Relaxed structures: Fm-3m YN(100) on C2/m Y2Si2O7(110)

7 cells of YN(100) on 3 of Y2Si2O7(110), with [001] along [001]; the film is strained by −1.4% and −3.7% in the plane and +1.3% along its normal. The learned potential PET-MAD placed the film on the substrate, for up to three pairs of terminations. DFT then relaxed up to 6 Å on each side of the interface, with the rest of the substrate held and the rest of the film rigid, and the same atoms of each slab alone.

The interface (70 N, 84 O, 24 Si and 94 Y atoms), relaxed in r2SCAN+rVV10:
272
Lattice="4.7177 0 0 -2.0977 16.8168 0 0 0 60.48" pbc="T T F"
O 4.326 2.728 7.803
O 3.627 8.333 7.803
O 2.928 13.939 7.803
O 2.838 0.401 8.064
O 2.138 6.006 8.064
O 1.439 11.612 8.064
Y 1.137 4.125 8.415
Y 0.437 9.73 8.415
Y -0.262 15.336 8.415
Si 3.5 1.703 8.747
Si 2.801 7.308 8.747
Si 2.102 12.914 8.747
O 2.367 2.684 9.475
O 1.668 8.289 9.475
O 0.969 13.895 9.475
O 4.453 1.182 10.005
O 3.753 6.787 10.005
O 3.054 12.393 10.005
O 0.442 4.527 10.417
O -0.257 10.133 10.417
O -0.957 15.739 10.417
Si 0.263 0.114 11.124
Si -0.436 5.719 11.124
Si -1.135 11.325 11.124
Y 1.892 3.091 11.618
Y 1.193 8.697 11.618
Y 0.493 14.303 11.618
O 3.042 5.031 11.916
O 2.343 10.637 11.916
O 1.643 16.242 11.916
O 1.179 1.02 12.124
O 0.48 6.625 12.124
O -0.219 12.231 12.124
O 3.34 2.363 13.268
O 0.746 4.017 13.297
O 2.641 7.969 13.268
O 0.047 9.623 13.297
O 1.942 13.575 13.268
O -0.652 15.228 13.297
Y 2.62 0.287 13.696
Y 1.921 5.892 13.696
Y 1.222 11.498 13.696
Si 4.264 3.363 14.169
Si 3.565 8.968 14.169
Si 2.866 14.574 14.169
O 3.34 4.506 14.877
O 2.641 10.112 14.877
O 1.942 15.717 14.877
O 0.261 2.48 15.344
O -0.438 8.086 15.344
O -1.137 13.691 15.344
O 1.9 0.454 15.81
O 1.201 6.06 15.81
O 0.502 11.666 15.81
Si 0.976 1.598 16.518
Si 0.277 7.204 16.518
Si -0.423 12.809 16.518
Y 2.62 4.674 16.991
Y 1.921 10.28 16.991
Y 1.222 15.885 16.991
O 4.494 0.944 17.39
O 1.9 2.597 17.419
O 3.795 6.549 17.39
O 1.201 8.203 17.419
O 3.095 12.155 17.39
O 0.502 13.809 17.419
O 4.039 3.926 18.651
O 1.445 5.58 18.681
O 3.34 9.532 18.651
O 0.746 11.185 18.681
O 2.641 15.137 18.651
O 0.047 16.791 18.681
Y 3.319 1.849 19.079
Y 2.62 7.455 19.079
Y 1.921 13.06 19.079
Si 0.246 4.925 19.552
Si -0.453 10.531 19.552
Si -1.153 16.136 19.552
O 0.021 0.463 20.261
O -0.678 6.069 20.261
O -1.378 11.675 20.261
O 0.96 4.043 20.727
O 0.261 9.649 20.727
O -0.438 15.254 20.727
O 2.599 2.017 21.193
O 1.9 7.623 21.193
O 1.201 13.228 21.193
Si 1.675 3.161 21.902
Si 0.976 8.766 21.902
Si 0.277 14.372 21.902
Y 4.019 0.631 22.374
Y 3.319 6.237 22.374
Y 2.62 11.842 22.374
O 0.475 2.506 22.773
O 2.599 4.16 22.803
O -0.224 8.112 22.773
O 1.9 9.765 22.803
O -0.923 13.717 22.773
O 1.201 15.371 22.803
O -0.657 11.09 23.86
O 0.046 5.519 23.997
O -1.385 16.713 24.003
O 2.85 1.541 24.093
O 1.518 12.705 24.121
O 2.19 7.12 24.185
Y 4.079 3.401 24.407
Y 3.332 9.06 24.496
Y 2.642 14.641 24.499
Si 0.259 12.005 24.84
Si 1.662 0.833 24.956
Si 0.917 6.49 24.972
O -0.597 13.155 25.606
O 0.765 1.969 25.713
O 0.028 7.678 25.659
O 0.754 10.848 25.889
O 0.302 16.572 25.958
O 1.421 5.556 26.233
O 3.477 3.853 26.432
O 2.181 14.877 26.699
O 2.698 9.399 26.763
Si 2.419 4.778 27.257
Si 1.553 10.471 27.276
Si 1.105 15.983 27.273
Y -1.063 13.375 27.719
Y -0.176 2.478 27.757
Y -0.694 7.924 27.773
O 2.049 11.865 27.94
O 3.899 0.406 28.061
O 1.623 3.681 28.149
O 3.297 5.857 28.084
O 0.514 9.672 28.219
O 0.025 15.195 28.185
N 4.122 2.983 30.102
N -0.509 12.699 30.082
N -0.605 7.852 30.173
Y -0.625 5.451 30.33
Y 4.058 0.569 30.426
Y 1.76 3.056 30.432
Y -0.483 10.285 30.352
Y 1.861 12.628 30.411
Y -0.402 15.122 30.446
N 1.686 0.695 30.614
N 1.698 5.513 30.643
Y 1.776 7.872 30.556
N 1.99 15.002 30.606
N 1.925 10.251 30.665
Y 1.702 0.652 32.92
N 4.057 0.677 32.945
N 1.742 3.056 32.9
Y 1.759 5.436 32.902
N -0.608 5.454 32.92
N 1.798 7.86 32.889
N -0.494 10.257 32.918
Y 1.855 10.28 32.912
N 1.879 12.659 32.892
N -0.418 15.027 32.949
Y 1.932 15.056 32.918
Y 4.098 3.042 32.96
Y -0.56 7.854 32.973
Y -0.476 12.669 32.962
N 1.699 0.649 35.403
Y 4.058 0.649 35.403
Y 1.736 3.051 35.403
N 4.095 3.051 35.403
Y -0.585 5.454 35.403
N 1.773 5.454 35.403
N -0.548 7.856 35.403
Y 1.811 7.856 35.403
Y -0.511 10.258 35.403
N 1.848 10.258 35.403
N -0.474 12.661 35.403
Y 1.885 12.661 35.403
Y -0.436 15.063 35.403
N 1.923 15.063 35.403
Y 1.699 0.649 37.878
N 4.058 0.649 37.878
N 1.736 3.051 37.878
Y 4.095 3.051 37.878
N -0.585 5.454 37.878
Y 1.773 5.454 37.878
Y -0.548 7.856 37.878
N 1.811 7.856 37.878
N -0.511 10.258 37.878
Y 1.848 10.258 37.878
Y -0.474 12.661 37.878
N 1.885 12.661 37.878
N -0.436 15.063 37.878
Y 1.923 15.063 37.878
N 1.699 0.649 40.352
Y 4.058 0.649 40.352
Y 1.736 3.051 40.352
N 4.095 3.051 40.352
Y -0.585 5.454 40.352
N 1.773 5.454 40.352
N -0.548 7.856 40.352
Y 1.811 7.856 40.352
Y -0.511 10.258 40.352
N 1.848 10.258 40.352
N -0.474 12.661 40.352
Y 1.885 12.661 40.352
Y -0.436 15.063 40.352
N 1.923 15.063 40.352
Y 1.699 0.649 42.827
N 4.058 0.649 42.827
N 1.736 3.051 42.827
Y 4.095 3.051 42.827
N -0.585 5.454 42.827
Y 1.773 5.454 42.827
Y -0.548 7.856 42.827
N 1.811 7.856 42.827
N -0.511 10.258 42.827
Y 1.848 10.258 42.827
Y -0.474 12.661 42.827
N 1.885 12.661 42.827
N -0.436 15.063 42.827
Y 1.923 15.063 42.827
N 1.699 0.649 45.301
Y 4.058 0.649 45.301
Y 1.736 3.051 45.301
N 4.095 3.051 45.301
Y -0.585 5.454 45.301
N 1.773 5.454 45.301
N -0.548 7.856 45.301
Y 1.811 7.856 45.301
Y -0.511 10.258 45.301
N 1.848 10.258 45.301
N -0.474 12.661 45.301
Y 1.885 12.661 45.301
Y -0.436 15.063 45.301
N 1.923 15.063 45.301
Y 1.699 0.649 47.775
N 4.058 0.649 47.775
N 1.736 3.051 47.775
Y 4.095 3.051 47.775
N -0.585 5.454 47.775
Y 1.773 5.454 47.775
Y -0.548 7.856 47.775
N 1.811 7.856 47.775
N -0.511 10.258 47.775
Y 1.848 10.258 47.775
Y -0.474 12.661 47.775
N 1.885 12.661 47.775
N -0.436 15.063 47.775
Y 1.923 15.063 47.775
N 1.698 0.649 50.269
Y 4.058 0.647 50.255
Y 1.736 3.05 50.255
N 4.094 3.051 50.269
Y -0.585 5.452 50.255
N 1.772 5.454 50.269
N -0.549 7.856 50.269
Y 1.811 7.854 50.255
Y -0.511 10.257 50.255
N 1.847 10.258 50.269
N -0.475 12.661 50.269
Y 1.886 12.659 50.255
Y -0.436 15.062 50.255
N 1.921 15.063 50.269
N 4.056 0.646 52.624
N 1.735 3.049 52.624
N -0.587 5.451 52.624
N 1.809 7.853 52.624
N -0.512 10.256 52.624
N 1.884 12.658 52.624
N -0.438 15.06 52.624
Y 1.698 0.645 52.678
Y 4.094 3.047 52.678
Y 1.773 5.45 52.678
Y -0.549 7.852 52.678
Y 1.847 10.255 52.678
Y -0.474 12.657 52.678
Y 1.922 15.059 52.678

The strained slab of Fm-3m YN(100) alone (70 N and 70 Y atoms), relaxed in r2SCAN+rVV10:
140
Lattice="4.7177 0 0 -2.0977 16.8168 0 0 0 35.84" pbc="T T F"
Y 4.06 0.644 6.83
Y 1.738 3.046 6.83
Y -0.583 5.449 6.829
Y 1.813 7.851 6.832
Y -0.509 10.253 6.83
Y 1.888 12.656 6.83
Y -0.434 15.058 6.83
N 1.7 0.647 6.885
N 4.097 3.049 6.885
N 1.775 5.451 6.886
N -0.547 7.854 6.885
N 1.85 10.257 6.886
N -0.472 12.659 6.884
N 1.924 15.061 6.885
N 4.06 0.649 9.239
N 1.738 3.052 9.24
N -0.583 5.455 9.239
N 1.813 7.857 9.239
N -0.509 10.259 9.239
N 1.888 12.662 9.24
N -0.434 15.064 9.24
Y 1.702 0.645 9.254
Y 4.098 3.048 9.254
Y 1.776 5.45 9.254
Y -0.545 7.853 9.253
Y 1.851 10.255 9.254
Y -0.471 12.657 9.254
Y 1.925 15.06 9.254
N 1.702 0.648 11.736
Y 4.061 0.648 11.736
Y 1.739 3.051 11.736
N 4.098 3.051 11.736
Y -0.582 5.453 11.736
N 1.776 5.453 11.736
N -0.545 7.856 11.736
Y 1.814 7.856 11.736
Y -0.508 10.258 11.736
N 1.851 10.258 11.736
N -0.47 12.66 11.736
Y 1.888 12.66 11.736
Y -0.433 15.063 11.736
N 1.926 15.063 11.736
Y 1.702 0.648 14.21
N 4.061 0.648 14.21
N 1.739 3.051 14.21
Y 4.098 3.051 14.21
N -0.582 5.453 14.21
Y 1.776 5.453 14.21
Y -0.545 7.856 14.21
N 1.814 7.856 14.21
N -0.508 10.258 14.21
Y 1.851 10.258 14.21
Y -0.47 12.66 14.21
N 1.888 12.66 14.21
N -0.433 15.063 14.21
Y 1.926 15.063 14.21
N 1.702 0.648 16.685
Y 4.061 0.648 16.685
Y 1.739 3.051 16.685
N 4.098 3.051 16.685
Y -0.582 5.453 16.685
N 1.776 5.453 16.685
N -0.545 7.856 16.685
Y 1.814 7.856 16.685
Y -0.508 10.258 16.685
N 1.851 10.258 16.685
N -0.47 12.66 16.685
Y 1.888 12.66 16.685
Y -0.433 15.063 16.685
N 1.926 15.063 16.685
Y 1.702 0.648 19.159
N 4.061 0.648 19.159
N 1.739 3.051 19.159
Y 4.098 3.051 19.159
N -0.582 5.453 19.159
Y 1.776 5.453 19.159
Y -0.545 7.856 19.159
N 1.814 7.856 19.159
N -0.508 10.258 19.159
Y 1.851 10.258 19.159
Y -0.47 12.66 19.159
N 1.888 12.66 19.159
N -0.433 15.063 19.159
Y 1.926 15.063 19.159
N 1.702 0.648 21.634
Y 4.061 0.648 21.634
Y 1.739 3.051 21.634
N 4.098 3.051 21.634
Y -0.582 5.453 21.634
N 1.776 5.453 21.634
N -0.545 7.856 21.634
Y 1.814 7.856 21.634
Y -0.508 10.258 21.634
N 1.851 10.258 21.634
N -0.47 12.66 21.634
Y 1.888 12.66 21.634
Y -0.433 15.063 21.634
N 1.926 15.063 21.634
Y 1.702 0.648 24.108
N 4.061 0.648 24.108
N 1.739 3.051 24.108
Y 4.098 3.051 24.108
N -0.582 5.453 24.108
Y 1.776 5.453 24.108
Y -0.545 7.856 24.108
N 1.814 7.856 24.108
N -0.508 10.258 24.108
Y 1.851 10.258 24.108
Y -0.47 12.66 24.108
N 1.888 12.66 24.108
N -0.433 15.063 24.108
Y 1.926 15.063 24.108
N 1.701 0.648 26.602
Y 4.061 0.647 26.588
Y 1.74 3.049 26.588
N 4.097 3.051 26.602
Y -0.582 5.452 26.588
N 1.775 5.453 26.602
N -0.546 7.856 26.602
Y 1.814 7.854 26.588
Y -0.507 10.257 26.588
N 1.85 10.258 26.602
N -0.471 12.66 26.602
Y 1.889 12.659 26.588
Y -0.433 15.061 26.588
N 1.925 15.063 26.602
Y 1.701 0.645 29.011
N 4.06 0.646 28.957
N 1.738 3.048 28.957
Y 4.097 3.047 29.011
Y 1.776 5.449 29.011
N -0.584 5.451 28.957
Y -0.546 7.852 29.011
N 1.813 7.853 28.957
N -0.509 10.255 28.957
Y 1.85 10.254 29.011
Y -0.471 12.657 29.011
N 1.887 12.658 28.957
N -0.434 15.06 28.957
Y 1.925 15.059 29.011
